Relaxed surfaces of Zr3Al2N (P4132)

Miller indices refer to the conventional cell with roughly a = 7.4 Å. A slab's termination, or an adsorbate's site, needn't be the most stable one. Unless it was free, the lattice is the bulk crystal's, which may come from another functional.

A (221) slab (32 Al, 16 N and 48 Zr atoms, net moment 7.7 μB), relaxed in r2SCAN with the first 44 atoms held:
96
Lattice="10.4431 0 0 5.2215 15.6646 0 0 0 25.101" pbc="T T F"
Zr 5.653 0.866 10.699
N 6.527 13.924 10.704
Zr 14.791 13.205 10.908
Al 2.611 1.634 11.087
Zr 2.179 4.635 11.116
Zr 11.748 9.86 11.122
Al 3.375 7.471 11.192
Al 10.443 2.356 11.342
Al 5.222 5.476 11.297
Zr 8.706 9.141 11.325
Zr 6.97 11.748 11.32
N 13.054 11.748 11.32
Zr 8.706 14.355 11.314
Al 8.596 0.361 11.447
Zr 7.401 3.197 11.523
Zr 11.748 13.637 11.518
Al 7.832 6.198 11.552
Zr 4.348 10.292 11.732
Zr 10.874 6.966 11.94
N 6.527 9.573 11.935
Al 4.458 3.12 12.423
Zr 6.084 15.229 12.551
N 10.443 15.229 12.551
Al 9.679 11.674 12.678
N 11.748 5.222 13.166
Zr 5.653 7.829 13.161
Zr 9.569 4.503 13.369
Al 13.054 8.596 13.549
Zr 6.527 1.158 13.583
Zr 12.622 11.597 13.578
Al 13.818 14.433 13.654
Zr 3.485 0.439 13.787
Zr 1.748 3.046 13.781
N 7.832 3.046 13.781
Zr 3.485 5.653 13.776
Al 10.443 9.318 13.804
Al 5.222 12.438 13.759
Al 8.596 7.323 13.909
Zr 6.527 4.934 13.979
Zr 7.401 10.159 13.985
Al 7.832 13.16 14.014
Zr 9.569 1.589 14.193
N 1.305 0.87 14.397
Zr 10.874 13.928 14.402
Al 9.606 4.923 7.654
Zr 6.024 1.395 7.762
N 10.574 1.555 8.139
Zr 1.333 3.156 8.437
Zr 10.676 9.591 8.396
Zr 4.346 6.256 8.542
N 6.473 6.808 8.611
Al 3.434 0.503 8.748
Al 7.836 10.339 8.684
Zr 6.966 4.759 8.756
Zr 7.315 13.246 8.764
Zr 8.731 2.105 8.851
N 2.753 4.831 8.885
Zr 8.619 7.347 8.868
Al 3.295 9.05 8.933
Al 5.222 11.074 8.942
Al 10.47 14.206 8.855
Zr 11.703 6.598 9.008
Zr 12.772 11.883 9.132
Al 13.033 14.933 9.109
N 6.552 2.591 9.419
Zr 4.383 3.344 9.381
Zr 0.604 0.066 9.461
Zr 6.05 8.391 10.046
Al 9.695 11.855 9.957
N 10.443 8.248 10.052
Al 9.675 4.712 10.249
Al 4.465 10.097 14.835
Al 4.462 2.949 15.133
Zr 11.282 6.413 15.072
N 5.238 6.535 15.05
Zr 5.721 14.787 15.586
N 11.764 12.133 15.654
Zr 9.714 11.484 15.754
Al 13.098 15.583 15.923
Zr 7.545 2.932 15.975
Zr 6.473 8.238 16.101
Al 5.214 0.622 16.18
Al 10.442 3.733 16.167
Al 8.507 5.749 16.171
Zr 12.211 9.926 16.248
Zr 13.728 12.678 16.172
Zr 3.453 7.445 16.254
N 7.955 10.036 16.287
Al 8.532 14.271 16.334
Zr 2.05 1.533 16.354
Al 2.611 4.452 16.415
N 11.694 7.936 16.526
Zr 9.529 8.558 16.505
Zr 6.606 11.67 16.465
Zr 5.454 5.193 16.716
Al 4.389 10.05 17.426

A (221) slab (32 Al, 16 N and 48 Zr atoms, net moment 7.6 μB), relaxed in r2SCAN with the first 50 atoms held:
96
Lattice="10.4431 0 0 5.2215 15.6646 0 0 0 25.101" pbc="T T F"
Al 9.606 4.923 6.404
Zr 6.024 1.395 6.512
N 10.574 1.555 6.889
Zr 10.676 9.591 7.146
Zr 1.333 3.156 7.187
Zr 4.346 6.256 7.292
N 6.473 6.808 7.361
Al 7.836 10.339 7.434
Al 3.434 0.503 7.498
Zr 6.966 4.759 7.506
Zr 7.315 13.246 7.514
Zr 8.731 2.105 7.601
N 2.753 4.831 7.635
Zr 8.619 7.347 7.618
Al 10.47 14.206 7.605
Al 3.295 9.05 7.683
Al 5.222 11.074 7.692
Zr 11.703 6.598 7.758
Zr 12.772 11.883 7.882
Al 13.033 14.933 7.859
Zr 4.383 3.344 8.131
Zr 0.604 0.066 8.211
N 6.552 2.591 8.169
Al 9.695 11.855 8.707
N 10.443 8.248 8.802
Zr 6.05 8.391 8.796
Al 9.675 4.712 8.999
Zr 5.653 0.866 9.449
N 6.527 13.924 9.454
Zr 14.791 13.205 9.658
Al 2.611 1.634 9.837
Zr 2.179 4.635 9.866
Al 3.375 7.471 9.942
Zr 11.748 9.86 9.872
Al 5.222 5.476 10.047
Al 10.443 2.356 10.092
Zr 8.706 9.141 10.075
Zr 6.97 11.748 10.07
N 13.054 11.748 10.07
Zr 8.706 14.355 10.064
Al 8.596 0.361 10.197
Zr 7.401 3.197 10.273
Al 7.832 6.198 10.302
Zr 11.748 13.637 10.268
Zr 4.348 10.292 10.482
Zr 10.874 6.966 10.69
N 6.527 9.573 10.685
Al 4.458 3.12 11.173
Zr 6.084 15.229 11.301
N 10.443 15.229 11.301
Al 9.702 11.697 11.454
N 11.752 5.233 11.887
Zr 5.623 7.833 11.925
Zr 9.562 4.511 12.095
Zr 6.516 1.127 12.338
Al 13.057 8.59 12.292
Zr 12.665 11.577 12.288
Al 13.815 14.428 12.395
Zr 1.747 3.053 12.512
Zr 3.471 5.656 12.548
Al 10.443 9.312 12.508
Zr 3.473 0.385 12.617
N 7.783 3.068 12.568
Al 5.228 12.444 12.567
Zr 6.52 4.958 12.711
Al 8.589 7.325 12.685
Zr 7.411 10.166 12.698
Al 7.848 13.149 12.783
Zr 9.56 1.612 12.954
N 1.289 0.883 13.214
Zr 10.96 13.926 13.283
Al 4.475 10.089 13.589
Zr 11.276 6.413 13.812
N 5.235 6.536 13.806
Al 4.449 2.949 13.883
Zr 5.73 14.79 14.35
N 11.791 12.112 14.411
Zr 9.733 11.468 14.496
Zr 7.525 2.944 14.731
Al 13.119 15.577 14.686
Zr 6.483 8.244 14.843
Al 10.429 3.75 14.907
Al 8.498 5.756 14.93
Zr 13.758 12.666 14.928
Al 5.227 0.646 14.957
Zr 3.452 7.445 15.012
Zr 12.221 9.923 14.985
N 7.963 10.031 15.02
Zr 2.04 1.561 15.132
Al 8.537 14.246 15.115
Al 2.602 4.457 15.161
Zr 9.542 8.557 15.249
Zr 6.624 11.658 15.221
N 11.699 7.93 15.268
Zr 5.449 5.192 15.464
Al 4.399 10.046 16.179

A (221) slab (32 Al, 16 N and 48 Zr atoms, net moment 6.2 μB), relaxed in r2SCAN with the first 48 atoms held:
96
Lattice="10.4431 0 0 5.2215 15.6646 0 0 0 25.101" pbc="T T F"
Al 4.389 10.05 6.425
Zr 5.454 5.193 7.135
N 11.694 7.936 7.325
Zr 9.529 8.558 7.346
Al 2.611 4.452 7.436
Zr 6.606 11.67 7.386
Zr 2.05 1.533 7.497
Al 8.532 14.271 7.517
Zr 3.453 7.445 7.597
Zr 12.211 9.926 7.603
N 7.955 10.036 7.564
Al 5.214 0.622 7.671
Al 10.442 3.733 7.684
Al 8.507 5.749 7.68
Zr 6.473 8.238 7.75
Zr 13.728 12.678 7.679
Zr 7.545 2.932 7.876
Al 13.098 15.583 7.928
Zr 9.714 11.484 8.097
N 11.764 12.133 8.197
Zr 5.721 14.787 8.265
Al 4.462 2.949 8.718
Zr 11.282 6.413 8.779
N 5.238 6.535 8.801
Al 4.465 10.097 9.016
Zr 10.874 13.928 9.449
N 1.305 0.87 9.454
Zr 9.569 1.589 9.658
Al 7.832 13.16 9.837
Zr 6.527 4.934 9.872
Al 8.596 7.323 9.942
Zr 7.401 10.159 9.866
Al 10.443 9.318 10.047
Zr 3.485 0.439 10.064
Zr 1.748 3.046 10.07
N 7.832 3.046 10.07
Zr 3.485 5.653 10.075
Al 5.222 12.438 10.092
Al 13.818 14.433 10.197
Zr 6.527 1.158 10.268
Al 13.054 8.596 10.302
Zr 12.622 11.597 10.273
Zr 9.569 4.503 10.482
N 11.748 5.222 10.685
Zr 5.653 7.829 10.69
Al 9.679 11.674 11.173
Zr 6.084 15.229 11.301
N 10.443 15.229 11.301
Al 4.464 3.116 11.441
Zr 10.841 6.964 11.924
N 6.516 9.564 11.891
Zr 4.327 10.297 12.109
Al 7.817 6.2 12.281
Zr 11.757 13.662 12.35
Al 8.617 0.367 12.407
Zr 7.413 3.198 12.35
Al 10.451 2.384 12.464
Al 5.226 5.489 12.523
Zr 8.685 9.123 12.533
Zr 6.974 11.723 12.518
N 13.023 11.748 12.58
Zr 8.713 14.371 12.586
Zr 2.137 4.62 12.717
Al 3.368 7.481 12.681
Zr 11.733 9.855 12.721
Al 2.628 1.632 12.752
Zr 14.79 13.218 12.983
Zr 5.69 0.86 13.141
N 6.532 13.896 13.233
Al 9.666 4.718 13.606
N 10.437 8.248 13.803
Zr 6.036 8.394 13.798
Al 9.692 11.855 13.904
Zr 0.623 0.08 14.388
N 6.557 2.595 14.439
Zr 4.392 3.345 14.459
Zr 12.759 11.884 14.74
Zr 11.699 6.594 14.842
Al 13.047 14.938 14.752
N 2.756 4.829 14.946
Al 3.282 9.048 14.933
Al 5.212 11.064 14.913
Zr 8.735 2.111 15.006
Zr 8.611 7.343 14.984
Al 10.481 14.207 15.012
Al 3.45 0.518 15.105
Zr 6.962 4.76 15.103
Zr 7.321 13.231 15.12
N 6.47 6.812 15.227
Al 7.825 10.332 15.163
Zr 4.344 6.257 15.291
Zr 1.344 3.167 15.421
Zr 10.665 9.59 15.455
N 10.583 1.567 15.703
Zr 6.035 1.385 16.093
Al 9.606 4.928 16.202

A (221) slab with H added as an adsorbate (32 Al, 1 H, 16 N and 48 Zr atoms, net moment 4.9 μB), relaxed in r2SCAN with the first 50 atoms held:
97
Lattice="10.4431 0 0 5.2215 15.6646 0 0 0 25.101" pbc="T T F"
Al 9.606 4.923 6.404
Zr 6.024 1.395 6.512
N 10.574 1.555 6.889
Zr 10.676 9.591 7.146
Zr 1.333 3.156 7.187
Zr 4.346 6.256 7.292
N 6.473 6.808 7.361
Al 7.836 10.339 7.434
Al 3.434 0.503 7.498
Zr 6.966 4.759 7.506
Zr 7.315 13.246 7.514
Zr 8.731 2.105 7.601
N 2.753 4.831 7.635
Zr 8.619 7.347 7.618
Al 10.47 14.206 7.605
Al 3.295 9.05 7.683
Al 5.222 11.074 7.692
Zr 11.703 6.598 7.758
Zr 12.772 11.883 7.882
Al 13.033 14.933 7.859
Zr 4.383 3.344 8.131
Zr 0.604 0.066 8.211
N 6.552 2.591 8.169
Al 9.695 11.855 8.707
N 10.443 8.248 8.802
Zr 6.05 8.391 8.796
Al 9.675 4.712 8.999
Zr 5.653 0.866 9.449
N 6.527 13.924 9.454
Zr 14.791 13.205 9.658
Al 2.611 1.634 9.837
Zr 2.179 4.635 9.866
Al 3.375 7.471 9.942
Zr 11.748 9.86 9.872
Al 5.222 5.476 10.047
Al 10.443 2.356 10.092
Zr 8.706 9.141 10.075
Zr 6.97 11.748 10.07
N 13.054 11.748 10.07
Zr 8.706 14.355 10.064
Al 8.596 0.361 10.197
Zr 7.401 3.197 10.273
Al 7.832 6.198 10.302
Zr 11.748 13.637 10.268
Zr 4.348 10.292 10.482
Zr 10.874 6.966 10.69
N 6.527 9.573 10.685
Al 4.458 3.12 11.173
Zr 6.084 15.229 11.301
N 10.443 15.229 11.301
Al 9.7 11.698 11.456
N 11.752 5.234 11.886
Zr 5.625 7.832 11.926
Zr 9.56 4.51 12.096
Zr 6.52 1.125 12.337
Al 13.053 8.592 12.289
Zr 12.665 11.577 12.292
Al 13.82 14.423 12.39
Zr 1.748 3.061 12.509
Zr 3.473 5.659 12.546
Al 10.442 9.313 12.509
Al 5.23 12.439 12.534
Zr 3.474 0.386 12.608
N 7.787 3.066 12.568
Zr 6.519 4.955 12.711
Al 8.59 7.325 12.685
Zr 7.407 10.17 12.703
Al 7.842 13.15 12.781
Zr 9.566 1.604 12.961
N 1.289 0.885 13.21
Zr 10.966 13.916 13.295
Al 4.472 10.094 13.583
Zr 11.274 6.409 13.81
N 5.242 6.54 13.812
Al 4.449 2.95 13.883
N 11.772 12.093 14.414
Zr 5.717 14.741 14.373
Zr 9.709 11.475 14.522
Zr 7.528 2.943 14.731
Al 13.111 15.578 14.671
Al 5.228 0.646 14.949
Al 10.429 3.748 14.91
Al 8.5 5.754 14.931
Zr 6.49 8.255 14.851
Zr 13.816 12.652 14.905
Zr 3.442 7.442 15.005
Zr 12.217 9.938 14.988
N 7.965 10.027 15.019
Zr 2.029 1.554 15.114
Al 8.556 14.257 15.096
Al 2.602 4.453 15.162
Zr 9.545 8.563 15.247
Zr 6.562 11.689 15.198
N 11.699 7.93 15.258
Zr 5.453 5.189 15.464
H 5.213 13.279 15.802
Al 4.391 9.982 16.165

A (221) slab with H added as an adsorbate (32 Al, 1 H, 16 N and 48 Zr atoms, net moment 7.2 μB), relaxed in r2SCAN with the first 48 atoms held:
97
Lattice="10.4431 0 0 5.2215 15.6646 0 0 0 25.101" pbc="T T F"
Al 4.389 10.05 6.425
Zr 5.454 5.193 7.135
N 11.694 7.936 7.325
Zr 9.529 8.558 7.346
Al 2.611 4.452 7.436
Zr 6.606 11.67 7.386
Zr 2.05 1.533 7.497
Al 8.532 14.271 7.517
Zr 3.453 7.445 7.597
Zr 12.211 9.926 7.603
N 7.955 10.036 7.564
Al 5.214 0.622 7.671
Al 10.442 3.733 7.684
Al 8.507 5.749 7.68
Zr 6.473 8.238 7.75
Zr 13.728 12.678 7.679
Zr 7.545 2.932 7.876
Al 13.098 15.583 7.928
Zr 9.714 11.484 8.097
N 11.764 12.133 8.197
Zr 5.721 14.787 8.265
Al 4.462 2.949 8.718
Zr 11.282 6.413 8.779
N 5.238 6.535 8.801
Al 4.465 10.097 9.016
Zr 10.874 13.928 9.449
N 1.305 0.87 9.454
Zr 9.569 1.589 9.658
Al 7.832 13.16 9.837
Zr 6.527 4.934 9.872
Al 8.596 7.323 9.942
Zr 7.401 10.159 9.866
Al 10.443 9.318 10.047
Zr 3.485 0.439 10.064
Zr 1.748 3.046 10.07
N 7.832 3.046 10.07
Zr 3.485 5.653 10.075
Al 5.222 12.438 10.092
Al 13.818 14.433 10.197
Zr 6.527 1.158 10.268
Al 13.054 8.596 10.302
Zr 12.622 11.597 10.273
Zr 9.569 4.503 10.482
N 11.748 5.222 10.685
Zr 5.653 7.829 10.69
Al 9.679 11.674 11.173
Zr 6.084 15.229 11.301
N 10.443 15.229 11.301
Al 4.463 3.115 11.457
Zr 10.848 6.967 11.923
N 6.518 9.566 11.888
Zr 4.326 10.3 12.108
Zr 7.418 3.196 12.35
Al 7.819 6.198 12.285
Zr 11.756 13.664 12.345
Al 8.615 0.37 12.405
Al 10.452 2.385 12.466
Al 5.225 5.483 12.53
Zr 8.687 9.128 12.531
Zr 6.973 11.725 12.516
N 13.023 11.748 12.576
Zr 8.712 14.372 12.586
Zr 2.141 4.617 12.718
Al 3.373 7.481 12.684
Zr 11.733 9.856 12.719
Al 2.625 1.631 12.753
Zr 14.787 13.22 12.982
Zr 5.688 0.861 13.148
N 6.531 13.897 13.231
Al 9.671 4.721 13.603
N 10.445 8.253 13.803
Zr 6.035 8.397 13.794
Al 9.689 11.854 13.897
Zr 0.618 0.076 14.388
N 6.54 2.603 14.482
Zr 4.383 3.332 14.506
Zr 12.756 11.875 14.736
Al 13.052 14.925 14.742
Zr 11.711 6.6 14.845
N 2.739 4.838 14.942
Al 3.284 9.054 14.932
Al 5.211 11.064 14.911
Zr 8.725 2.11 15.014
Zr 8.623 7.353 14.981
Al 10.478 14.19 15.009
Al 3.441 0.513 15.108
Zr 6.985 4.771 15.086
Zr 7.314 13.226 15.119
N 6.479 6.828 15.214
Al 7.824 10.334 15.162
Zr 4.357 6.258 15.296
Zr 1.328 3.166 15.405
Zr 10.663 9.603 15.454
N 10.578 1.563 15.702
Zr 6.046 1.271 16.08
H 5.195 4.478 16.063
Al 9.607 4.933 16.198

A (110) slab (16 Al, 8 N and 24 Zr atoms, net moment 3.1 μB), relaxed in r2SCAN:
48
Lattice="7.3844 0 0 0 10.4431 0 0 0 24.5803" pbc="T T F"
Al 4.212 2.52 7.694
Al 5.018 5.312 7.694
Zr 5.782 8.125 7.655
Zr 3.449 10.151 7.655
Al 6.116 0.683 8.346
Al 3.114 7.149 8.346
Zr 1.485 1.791 8.82
N 0.923 3.916 8.785
Zr 0.361 6.041 8.82
Zr 0.923 9.138 9.243
Zr 6.347 3.453 9.554
Zr 2.884 4.38 9.554
N 2.766 0.016 9.673
N 6.464 7.816 9.673
Zr 4.615 9.138 10.178
Zr 3.961 1.759 10.584
Zr 5.269 6.073 10.584
Al 6.835 0.77 10.972
N 4.615 3.916 11.003
Al 2.395 7.063 10.972
Al 1.305 2.603 11.747
Al 0.541 5.23 11.747
Zr 7.079 8.24 11.862
Zr 2.152 10.035 11.862
Zr 5.844 3.019 12.718
Zr 3.386 4.814 12.718
Al 4.997 0.008 12.834
Al 4.233 7.824 12.834
Al 3.143 1.841 13.608
Al 6.087 5.991 13.608
N 0.923 9.138 13.577
Zr 0.269 0.852 13.997
Zr 1.577 6.981 13.997
Zr 0.923 3.916 14.402
N 6.459 2.594 14.907
N 2.772 5.238 14.907
Zr 6.576 8.674 15.026
Zr 2.655 9.601 15.026
Zr 4.615 3.916 15.337
Zr 5.177 0.82 15.76
Zr 4.053 7.013 15.76
N 4.615 9.138 15.795
Al 2.424 1.928 16.235
Al 6.806 5.904 16.235
Al 0.52 0.091 16.887
Zr 7.141 2.903 16.925
Zr 2.09 4.929 16.925
Al 1.326 7.741 16.887

A (211) slab (32 Al, 16 N and 48 Zr atoms, net moment 1.8 μB), relaxed in r2SCAN:
96
Lattice="10.4431 0 0 0 12.7901 0 0 0 27.0455" pbc="T T F"
Zr 8.473 10.983 7.652
Al 9.561 1.259 7.949
Zr 7.326 3.23 7.877
Zr 1.37 12.162 7.962
N 6.523 11.148 8.241
Al 10.376 3.927 8.385
Zr 5.63 8.839 8.361
Zr 4.486 11.78 8.59
Al 8.573 8.243 8.665
N 2.744 0.482 8.993
Al 2.608 4.401 8.983
Zr 0.835 7.083 9.034
Al 2.681 9.521 8.974
Zr 6.972 0.519 9.14
N 5.335 7.018 9.245
Zr 4.296 1.938 9.373
Al 8.617 5.611 9.417
Al 0.022 9.942 9.626
N 6.511 2.715 9.7
Zr 5.713 4.924 9.684
Zr 1.311 1.916 10.111
Al 9.677 12.44 10.074
Zr 7.398 10.451 10.335
Zr 3.473 6.919 10.375
Zr 8.735 2.65 10.514
Zr 2.159 11.845 10.807
Zr 6.515 7.662 10.975
Al 4.452 9.923 10.979
N 1.284 6.945 11.144
Zr 0.472 4.773 11.173
Al 5.225 12.486 11.41
Al 3.39 3.942 11.501
Zr 9.546 7.653 11.509
Zr 6.08 2.672 11.947
Al 7.833 0.123 12.042
N 0.039 2.67 11.972
Al 7.843 5.19 12.012
Zr 1.755 9.059 11.981
N 7.854 9.066 12.113
Al 3.357 1.378 12.411
Al 5.213 5.616 12.642
Zr 9.58 10.496 12.58
Zr 0.428 0.54 12.779
N 1.301 11.183 12.828
Al 4.45 8.208 13.106
Zr 2.173 6.238 13.172
Zr 6.533 10.478 13.315
Zr 8.686 2.656 13.525
Zr 3.465 11.199 13.52
Zr 1.312 3.378 13.73
Al 9.671 5.648 13.94
Zr 7.394 7.618 13.874
N 6.522 2.673 14.217
Zr 5.649 0.526 14.267
Al 10.435 8.24 14.404
Zr 4.358 3.36 14.465
Al 8.579 12.478 14.635
N 2.633 4.79 14.932
Al 2.612 0.943 15.003
Al 2.621 8.666 15.033
Zr 6.976 4.797 15.064
Zr 0.858 11.184 15.099
N 5.26 11.185 15.073
Zr 4.324 6.203 15.537
Al 8.612 9.914 15.544
Al 0.003 1.37 15.636
N 6.505 6.911 15.902
Zr 5.693 9.083 15.872
Al 9.673 3.933 16.067
Zr 1.293 6.194 16.071
Zr 7.381 2.011 16.239
Zr 3.513 11.206 16.532
Zr 2.177 3.405 16.71
Zr 8.695 6.937 16.671
Zr 6.533 11.939 16.935
Al 4.456 1.416 16.971
N 1.289 11.141 17.345
Al 5.243 3.914 17.42
Zr 0.492 8.932 17.362
Al 3.395 8.245 17.629
Zr 9.517 11.918 17.673
N 0.114 6.838 17.8
Zr 1.75 0.547 17.906
Zr 6.057 6.773 18.012
N 7.966 0.584 18.052
Al 7.903 4.335 18.072
Al 7.829 9.455 18.062
Al 3.351 5.613 18.38
Zr 9.708 2.076 18.456
Zr 0.408 5.017 18.685
Al 5.155 9.928 18.661
N 1.302 2.708 18.804
Zr 6.592 1.694 19.083
Al 4.339 12.597 19.097
Zr 2.104 10.626 19.169
Zr 3.251 2.873 19.393

A (111) slab (24 Al, 12 N and 36 Zr atoms, net moment 6.8 μB), relaxed in r2SCAN with the first 24 atoms held:
72
Lattice="10.4431 0 0 5.2215 9.044 0 0 0 27.0857" pbc="T T F"
Zr 1.748 0 11.763
N 7.832 0 11.763
Zr 9.569 1.514 11.763
N 1.305 2.261 11.763
N 6.527 6.783 11.763
Zr 4.348 7.53 11.763
Zr 6.527 1.763 12.468
Zr 3.485 2.51 12.468
Zr 5.653 4.771 12.468
Al 8.596 4.081 13.05
Al 13.054 5.404 13.05
Al 9.679 8.603 13.05
Al 10.443 6.029 13.492
N 5.222 3.015 13.895
Zr 11.306 3.015 13.895
Zr 7.401 6.79 13.895
Zr 12.622 8.284 13.895
Al 0 0 14.298
Al 2.611 0.625 14.74
Al 8.596 1.948 14.74
Al 4.458 6.47 14.74
Zr 5.653 1.258 15.322
Zr 3.485 3.519 15.322
Zr 6.527 4.266 15.322
Zr 4.239 1.597 7.547
Zr 6.94 2.872 7.547
Zr 4.485 4.575 7.547
N 6.205 0.819 7.775
N 2.828 3.261 7.775
N 6.631 4.965 7.775
Zr 11.841 4.845 8.261
Zr 8.718 5.411 8.261
Zr 10.77 7.832 8.261
Al 9.641 2.61 8.772
Al 13.805 7.044 8.772
Al 7.883 8.434 8.772
Al 0 0 9.276
Zr 7.475 0.682 9.6
Zr 2.075 2.229 9.6
N 10.443 6.029 9.605
Zr 6.115 6.132 9.6
Al 5.222 3.015 10.077
Al 4.421 0.463 10.512
Al 7.832 3.597 10.512
Al 3.412 4.984 10.512
Zr 10.88 4.277 11.048
Zr 8.707 6.527 11.048
Zr 11.742 7.284 11.048
N 11.786 3.767 16.052
Zr 9.588 4.499 16.055
N 7.813 5.997 16.052
Zr 12.196 6.054 16.055
Zr 9.545 7.535 16.055
N 11.731 8.323 16.052
Zr 10.91 1.747 16.692
Zr 6.501 7.767 16.692
Zr 13.919 8.575 16.692
Al 3.373 1.074 17.321
Al 7.827 2.384 17.321
Al 4.465 5.586 17.321
Al 5.222 3.015 17.682
N 0 0 18.088
Zr 12.546 3.841 18.15
Zr 7.497 5.302 18.15
Zr 11.286 8.945 18.15
Al 10.443 6.029 18.539
Al 9.784 3.386 18.971
Al 13.062 6.78 18.971
Al 8.484 7.922 18.971
Zr 8.823 0.612 19.473
Zr 1.34 1.097 19.473
Zr 5.502 7.335 19.473

A (221) slab (40 Al, 20 N and 60 Zr atoms, net moment 8.3 μB), relaxed in r2SCAN with the first 40 atoms held:
120
Lattice="10.4431 0 0 5.2215 15.6646 0 0 0 27.5625" pbc="T T F"
Zr 7.401 3.197 11.523
Zr 11.748 13.637 11.518
Al 7.832 6.198 11.552
Zr 4.348 10.292 11.732
Zr 10.874 6.966 11.94
N 6.527 9.573 11.935
Al 4.458 3.12 12.423
Zr 6.084 15.229 12.551
N 10.443 15.229 12.551
Al 9.679 11.674 12.678
N 11.748 5.222 13.166
Zr 5.653 7.829 13.161
Zr 9.569 4.503 13.369
Al 13.054 8.596 13.549
Zr 6.527 1.158 13.583
Zr 12.622 11.597 13.578
Al 13.818 14.433 13.654
Zr 3.485 0.439 13.787
Zr 1.748 3.046 13.781
N 7.832 3.046 13.781
Zr 3.485 5.653 13.776
Al 10.443 9.318 13.804
Al 5.222 12.438 13.759
Al 8.596 7.323 13.909
Zr 6.527 4.934 13.979
Zr 7.401 10.159 13.985
Al 7.832 13.16 14.014
Zr 9.569 1.589 14.193
N 1.305 0.87 14.397
Zr 10.874 13.928 14.402
Al 4.458 10.082 14.884
N 5.222 6.527 15.012
Zr 11.306 6.527 15.012
Al 4.458 2.972 15.14
N 11.748 12.184 15.627
Zr 5.653 14.791 15.622
Zr 9.569 11.465 15.831
Zr 7.401 2.895 16.039
Zr 6.527 8.12 16.045
Al 13.054 15.558 16.01
Al 9.611 4.925 7.652
Zr 6.041 1.395 7.771
N 10.578 1.565 8.152
Zr 1.34 3.163 8.44
Zr 10.676 9.584 8.392
Zr 4.348 6.253 8.547
N 6.473 6.804 8.611
Al 7.836 10.335 8.68
Zr 7.329 13.235 8.728
Al 3.453 0.515 8.754
Zr 6.97 4.76 8.755
Al 10.485 14.206 8.836
Zr 8.736 2.107 8.868
N 2.762 4.825 8.899
Zr 8.62 7.342 8.865
Al 3.296 9.045 8.928
Al 5.222 11.065 8.933
Zr 11.703 6.59 9.016
Zr 12.765 11.883 9.109
Al 13.042 14.936 9.114
N 6.558 2.591 9.428
Zr 4.39 3.342 9.394
Zr 0.626 0.074 9.461
Al 9.697 11.856 9.95
Zr 6.048 8.393 10.036
N 10.444 8.246 10.05
Al 9.674 4.713 10.247
N 6.534 13.895 10.621
Zr 5.687 0.857 10.725
Zr 14.792 13.211 10.866
Al 2.625 1.633 11.105
Zr 2.158 4.62 11.132
Zr 11.742 9.856 11.125
Al 3.381 7.48 11.176
Al 5.228 5.486 11.328
Zr 8.695 9.12 11.318
Zr 6.982 11.722 11.332
N 13.035 11.739 11.28
Zr 8.713 14.368 11.28
Al 10.459 2.38 11.39
Al 8.617 0.366 11.452
Al 8.592 5.731 16.11
Al 5.219 0.613 16.226
Zr 12.195 10.022 16.231
Zr 13.913 12.628 16.247
Al 10.449 3.749 16.289
Zr 3.478 7.358 16.303
N 7.796 10.027 16.278
Zr 2.197 1.46 16.416
Zr 6.516 11.907 16.425
Al 8.595 14.287 16.387
Al 2.623 4.45 16.49
Zr 9.571 8.572 16.675
N 11.741 7.845 16.924
Zr 5.73 5.241 16.985
Al 9.689 1.391 17.301
Zr 11.278 13.371 17.539
N 5.238 13.503 17.513
Al 4.452 9.916 17.6
N 6.561 3.417 18.133
Zr 10.957 6.085 18.062
Zr 4.501 2.777 18.214
Al 7.893 6.881 18.394
Zr 7.535 9.91 18.448
Zr 6.476 15.214 18.548
Zr 8.53 3.977 18.649
Al 10.438 10.704 18.632
Al 8.503 12.719 18.636
Zr 6.994 1.225 18.715
N 2.742 1.334 18.733
Al 5.221 7.608 18.662
Zr 13.894 14.409 18.722
Al 3.319 5.549 18.822
Zr 12.497 8.519 18.843
Zr 1.395 2.96 18.934
Al 13.049 11.421 18.878
N 11.697 14.897 18.986
Zr 9.537 15.521 18.963
Zr 5.45 12.164 19.176
Al 9.62 1.34 19.891

A (100) slab (16 Al, 8 N and 24 Zr atoms, net moment 2.9 μB), relaxed in r2SCAN:
48
Lattice="7.3844 0 0 0 7.3844 0 0 0 29.1427" pbc="T T F"
Zr 6.391 5.543 7.567
Al 0.546 0.616 7.835
N 4.722 6.417 8.248
Zr 1.495 3.367 8.32
Al 6.084 2.541 8.451
Zr 3.468 0.761 8.585
Zr 4.012 4.603 9.271
Al 1.274 6.093 9.573
N 2.797 2.708 9.866
Zr 5.861 7.066 10.11
Al 6.842 4.255 10.349
Zr 0.948 1.513 10.6
Zr 4.566 2.162 11.135
Al 3.133 6.852 11.408
N 6.472 0.982 11.827
Zr 2.146 4.024 11.763
Al 4.974 4.996 12.168
Zr 0.323 6.46 12.442
Zr 7.057 2.783 13.052
Al 2.377 1.322 13.265
Zr 5.213 0.32 13.635
N 0.931 4.606 13.654
Al 4.215 3.155 14.022
Zr 2.766 5.843 14.24
Zr 6.458 5.234 14.903
Al 0.523 0.537 15.121
Zr 1.521 3.373 15.507
N 4.623 6.471 15.489
Al 6.069 2.371 15.878
Zr 3.365 0.909 16.09
Zr 4.015 4.617 16.7
Al 1.282 6.081 16.974
N 2.78 2.71 17.316
Zr 5.839 7.053 17.38
Al 6.825 4.224 17.735
Zr 0.874 1.53 18.008
Zr 4.64 2.18 18.543
Al 3.15 6.821 18.793
Zr 2.168 4.011 19.033
N 6.489 0.984 19.277
Al 4.967 4.984 19.57
Zr 0.32 6.473 19.872
Zr 7.16 2.931 20.558
Al 2.392 1.151 20.691
Zr 5.187 0.325 20.822
N 1.029 4.66 20.895
Al 4.238 3.076 21.308
Zr 2.698 5.534 21.576
